Relaxed crystal structures

NiPdIn2 (Fm-3m), relaxed in r2SCAN:
{"group": "Fm-3m", "cell": {"a": 6.399}, "sites": [["Ni", "4a", 0, 0, 0], ["Pd", "4b", 0.5, 0.5, 0.5], ["In", "8c", 0.25, 0.25, 0.25]]}

Ni6In4SnBi3 (R3m), relaxed in r2SCAN:
{"group": "R3m", "cell": {"a": 5.301, "c": 35.946}, "sites": [["Ni", "9b", 0.5055, 0.4945, 0.0601], ["Ni", "9b", 0.4971, 0.5029, 0.9407], ["In", "3a", 0, 0, 0.0589], ["In", "3a", 0, 0, 0.9433], ["In", "3a", 0, 0, 0.335], ["In", "3a", 0, 0, 0.6658], ["Sn", "3a", 0, 0, 0.4497], ["Bi", "3a", 0, 0, 0.792], ["Bi", "3a", 0, 0, 0.2107], ["Bi", "3a", 0, 0, 0.5463]]}

Ni12In10SnBi3 (R3m), relaxed in r2SCAN:
{"group": "R3m", "cell": {"a": 5.261, "c": 62.192}, "sites": [["Ni", "9b", 0.5047, 0.4953, 0.1046], ["Ni", "9b", 0.4978, 0.5022, 0.0352], ["Ni", "9b", 0.5015, 0.4985, 0.9657], ["Ni", "9b", 0.499, 0.501, 0.8964], ["In", "3a", 0, 0, 0.1036], ["In", "3a", 0, 0, 0.0351], ["In", "3a", 0, 0, 0.9659], ["In", "3a", 0, 0, 0.8981], ["In", "3a", 0, 0, 0.3335], ["In", "3a", 0, 0, 0.6675], ["In", "3a", 0, 0, 0.4039], ["In", "3a", 0, 0, 0.736], ["In", "3a", 0, 0, 0.2646], ["In", "3a", 0, 0, 0.5974], ["Sn", "3a", 0, 0, 0.4707], ["Bi", "3a", 0, 0, 0.809], ["Bi", "3a", 0, 0, 0.1934], ["Bi", "3a", 0, 0, 0.5272]]}

Ni8Ag5ZnIn16 (P3m1), relaxed in r2SCAN:
{"group": "P3m1", "cell": {"a": 4.448, "c": 32.536}, "sites": [["In", "1a", 0, 0, 0], ["In", "1a", 0, 0, 0.1608], ["In", "1a", 0, 0, 0.3218], ["In", "1a", 0, 0, 0.4823], ["Zn", "1a", 0, 0, 0.652], ["Ag", "1a", 0, 0, 0.8301], ["Ni", "1b", "1/3", "2/3", 0.0228], ["Ni", "1b", "1/3", "2/3", 0.1834], ["Ni", "1b", "1/3", "2/3", 0.3446], ["Ni", "1b", "1/3", "2/3", 0.5064], ["Ag", "1b", "1/3", "2/3", 0.6759], ["Ag", "1b", "1/3", "2/3", 0.8568], ["In", "1b", "1/3", "2/3", 0.9438], ["In", "1b", "1/3", "2/3", 0.1039], ["In", "1b", "1/3", "2/3", 0.2649], ["In", "1b", "1/3", "2/3", 0.426], ["In", "1b", "1/3", "2/3", 0.5873], ["In", "1b", "1/3", "2/3", 0.7656], ["Ni", "1c", "2/3", "1/3", 0.976], ["Ni", "1c", "2/3", "1/3", 0.1381], ["Ni", "1c", "2/3", "1/3", 0.2993], ["Ni", "1c", "2/3", "1/3", 0.46], ["Ag", "1c", "2/3", "1/3", 0.6276], ["Ag", "1c", "2/3", "1/3", 0.8024], ["In", "1c", "2/3", "1/3", 0.0565], ["In", "1c", "2/3", "1/3", 0.2178], ["In", "1c", "2/3", "1/3", 0.3788], ["In", "1c", "2/3", "1/3", 0.539], ["In", "1c", "2/3", "1/3", 0.7154], ["In", "1c", "2/3", "1/3", 0.8942]]}

Ni5Ag3ZnIn9Sn2 (P3m1), relaxed in r2SCAN:
{"group": "P3m1", "cell": {"a": 4.468, "c": 21.772}, "sites": [["Sn", "1a", 0, 0, 0], ["Sn", "1a", 0, 0, 0.2409], ["Zn", "1a", 0, 0, 0.4924], ["In", "1a", 0, 0, 0.7692], ["Ni", "1b", "1/3", "2/3", 0.0332], ["Ni", "1b", "1/3", "2/3", 0.2763], ["Ag", "1b", "1/3", "2/3", 0.5288], ["Ni", "1b", "1/3", "2/3", 0.7893], ["In", "1b", "1/3", "2/3", 0.9126], ["In", "1b", "1/3", "2/3", 0.1549], ["In", "1b", "1/3", "2/3", 0.3976], ["In", "1b", "1/3", "2/3", 0.6619], ["Ni", "1c", "2/3", "1/3", 0.9662], ["Ni", "1c", "2/3", "1/3", 0.2069], ["Ag", "1c", "2/3", "1/3", 0.4575], ["Ag", "1c", "2/3", "1/3", 0.7151], ["In", "1c", "2/3", "1/3", 0.0862], ["In", "1c", "2/3", "1/3", 0.3269], ["In", "1c", "2/3", "1/3", 0.5869], ["In", "1c", "2/3", "1/3", 0.8455]]}

Ni6Ag3Zn2In13 (P3m1), relaxed in r2SCAN:
{"group": "P3m1", "cell": {"a": 4.384, "c": 27.525}, "sites": [["In", "1b", "1/3", "2/3", 0], ["Ag", "1c", "2/3", "1/3", 0.0482], ["Zn", "1a", 0, 0, 0.0775], ["Ag", "1b", "1/3", "2/3", 0.107], ["In", "1c", "2/3", "1/3", 0.154], ["In", "1b", "1/3", "2/3", 0.2158], ["Ag", "1c", "2/3", "1/3", 0.2587], ["In", "1a", 0, 0, 0.3026], ["In", "1c", "2/3", "1/3", 0.3672], ["Ni", "1a", 0, 0, 0.3972], ["In", "1b", "1/3", "2/3", 0.4293], ["In", "1a", 0, 0, 0.4944], ["Ni", "1b", "1/3", "2/3", 0.5253], ["In", "1c", "2/3", "1/3", 0.5595], ["In", "1b", "1/3", "2/3", 0.6199], ["Ni", "1c", "2/3", "1/3", 0.6595], ["In", "1a", 0, 0, 0.6873], ["Ni", "1b", "1/3", "2/3", 0.7148], ["In", "1c", "2/3", "1/3", 0.7551], ["In", "1b", "1/3", "2/3", 0.8129], ["Ni", "1c", "2/3", "1/3", 0.8505], ["Zn", "1a", 0, 0, 0.8768], ["Ni", "1b", "1/3", "2/3", 0.9048], ["In", "1c", "2/3", "1/3", 0.9409]]}

Ni6Ag3Cd2In13 (P3m1), relaxed in r2SCAN:
{"group": "P3m1", "cell": {"a": 4.466, "c": 27.346}, "sites": [["In", "1b", "1/3", "2/3", 0], ["Ag", "1c", "2/3", "1/3", 0.0453], ["Cd", "1a", 0, 0, 0.0794], ["Ag", "1b", "1/3", "2/3", 0.1135], ["In", "1c", "2/3", "1/3", 0.1568], ["In", "1b", "1/3", "2/3", 0.2204], ["Ag", "1c", "2/3", "1/3", 0.2611], ["In", "1a", 0, 0, 0.3029], ["In", "1c", "2/3", "1/3", 0.3687], ["Ni", "1a", 0, 0, 0.3976], ["In", "1b", "1/3", "2/3", 0.4279], ["In", "1a", 0, 0, 0.495], ["Ni", "1b", "1/3", "2/3", 0.5237], ["In", "1c", "2/3", "1/3", 0.5576], ["In", "1b", "1/3", "2/3", 0.6181], ["Ni", "1c", "2/3", "1/3", 0.6572], ["In", "1a", 0, 0, 0.6849], ["Ni", "1b", "1/3", "2/3", 0.7126], ["In", "1c", "2/3", "1/3", 0.7522], ["In", "1b", "1/3", "2/3", 0.8103], ["Ni", "1c", "2/3", "1/3", 0.847], ["Cd", "1a", 0, 0, 0.8752], ["Ni", "1b", "1/3", "2/3", 0.9049], ["In", "1c", "2/3", "1/3", 0.9399]]}

Ni6Ag3Cd2In13 (P-3m1), relaxed in r2SCAN:
{"group": "P-3m1", "cell": {"a": 4.452, "c": 27.419}, "sites": [["Ag", "1a", 0, 0, 0], ["Cd", "2d", "1/3", "2/3", 0.0384], ["Ag", "2d", "1/3", "2/3", 0.9254], ["In", "2c", 0, 0, 0.1169], ["In", "2d", "1/3", "2/3", 0.8169], ["Ni", "2c", 0, 0, 0.2111], ["In", "2d", "1/3", "2/3", 0.2434], ["In", "2c", 0, 0, 0.3082], ["Ni", "2d", "1/3", "2/3", 0.3391], ["In", "2d", "1/3", "2/3", 0.6278], ["In", "2d", "1/3", "2/3", 0.4332], ["Ni", "2d", "1/3", "2/3", 0.5279], ["In", "1b", 0, 0, 0.5]]}

Ni6Ag3Cd2In13 (Amm2), relaxed in r2SCAN:
{"group": "Amm2", "cell": {"a": 4.357, "b": 4.371, "c": 49.105}, "sites": [["In", "2b", 0.5, 0, 0.0006], ["In", "2b", 0.5, 0, 0.0628], ["In", "2b", 0.5, 0, 0.1254], ["In", "2b", 0.5, 0, 0.1882], ["In", "2b", 0.5, 0, 0.2512], ["In", "2b", 0.5, 0, 0.3146], ["Cd", "2b", 0.5, 0, 0.3764], ["In", "2a", 0, 0, 0.5], ["In", "2a", 0, 0, 0.5625], ["In", "2a", 0, 0, 0.6254], ["In", "2a", 0, 0, 0.6881], ["In", "2a", 0, 0, 0.7509], ["In", "2a", 0, 0, 0.8131], ["In", "2a", 0, 0, 0.8748], ["Ni", "2a", 0, 0, 0.0304], ["Ni", "2a", 0, 0, 0.1568], ["Ni", "2a", 0, 0, 0.2822], ["Ni", "2b", 0.5, 0, 0.594], ["Ni", "2b", 0.5, 0, 0.7195], ["Ni", "2b", 0.5, 0, 0.8452], ["Ag", "2a", 0, 0, 0.4162], ["Ag", "2b", 0.5, 0, 0.9158], ["Ag", "2b", 0.5, 0, 0.4571], ["Cd", "2a", 0, 0, 0.954]]}
